Relaxed point defects in HfW12Nb2Os2Ta2 (R-3m)

Each is one defect in a periodic cell, named by the atoms that it adds and removes. Nearby atoms may have rearranged, and its site needn't be the most stable one. Unless it was free, the lattice is the bulk crystal's, which may come from another functional.

One Nb vacancy (Hf4Nb7Os8Ta8W48), relaxed in r2SCAN:
75
Lattice="9.0105 0 0 -4.5052 7.8033 0 18.021 -10.4044 17.6144" pbc="T T T"
Os 2.255 1.302 0.944
Os 6.756 1.307 0.931
Os -0.003 5.201 0.937
Os 4.511 5.197 0.931
Ta -0.005 2.604 1.855
Ta 4.512 2.605 1.86
Ta -2.252 6.497 1.855
Ta 2.254 6.503 1.856
W 9.011 0 2.848
W 6.759 3.902 2.839
W 4.506 0 2.851
W 2.253 3.902 2.851
Nb 2.253 1.3 3.734
Nb 6.759 1.302 3.727
Nb -0.001 5.201 3.729
Nb 4.507 5.202 3.727
W 6.759 -1.3 4.724
W 11.263 -1.302 4.725
W 4.507 2.602 4.725
W 9.009 2.601 4.725
W 4.507 0 5.594
W 9.009 -0.001 5.594
W 2.254 3.904 5.594
W 6.758 3.901 5.597
W 9.01 -2.602 6.562
W 13.517 -2.601 6.562
W 6.757 1.3 6.562
W 11.264 1.301 6.561
W 6.758 -1.301 7.44
W 11.263 -1.297 7.436
W 4.502 2.599 7.437
W 9.014 2.599 7.436
W 11.264 -3.901 8.377
W 15.768 -3.9 8.382
W 9.01 -0.001 8.377
W 13.517 -0.002 8.382
W 9.011 -2.601 9.259
W 13.515 -2.602 9.258
W 6.759 1.301 9.259
W 11.262 1.3 9.273
W 13.513 -5.204 10.193
W 18.022 -5.202 10.192
W 11.26 -1.302 10.193
W 15.77 -1.3 10.203
W 11.267 -3.899 11.084
W 15.765 -3.901 11.083
W 9.009 -0.001 11.084
W 13.515 -0.003 11.083
W 15.764 -6.506 12.038
W 20.272 -6.509 12.033
W 13.521 -2.598 12.033
W 18.015 -2.6 12.033
W 13.529 -5.236 12.905
W 18.013 -5.207 12.9
W 11.241 -1.272 12.905
W 15.785 -1.291 12.913
Nb 17.97 -7.77 13.912
W 22.546 -7.792 13.881
Nb 15.772 -3.963 13.912
Nb 20.275 -3.901 13.889
W 13.514 -2.602 14.745
W 20.287 -6.509 14.752
W 18.022 -2.587 14.752
Ta 20.273 -9.105 15.73
Ta 24.768 -9.054 15.708
Ta 17.992 -5.219 15.727
Ta 22.564 -5.237 15.708
Os 18.023 -7.802 16.641
Os 22.525 -7.804 16.612
Os 15.771 -3.901 16.641
Os 20.272 -3.903 16.635
Hf 15.769 -6.503 17.519
Hf 20.278 -6.5 17.604
Hf 13.51 -2.605 17.597
Hf 18.026 -2.599 17.604
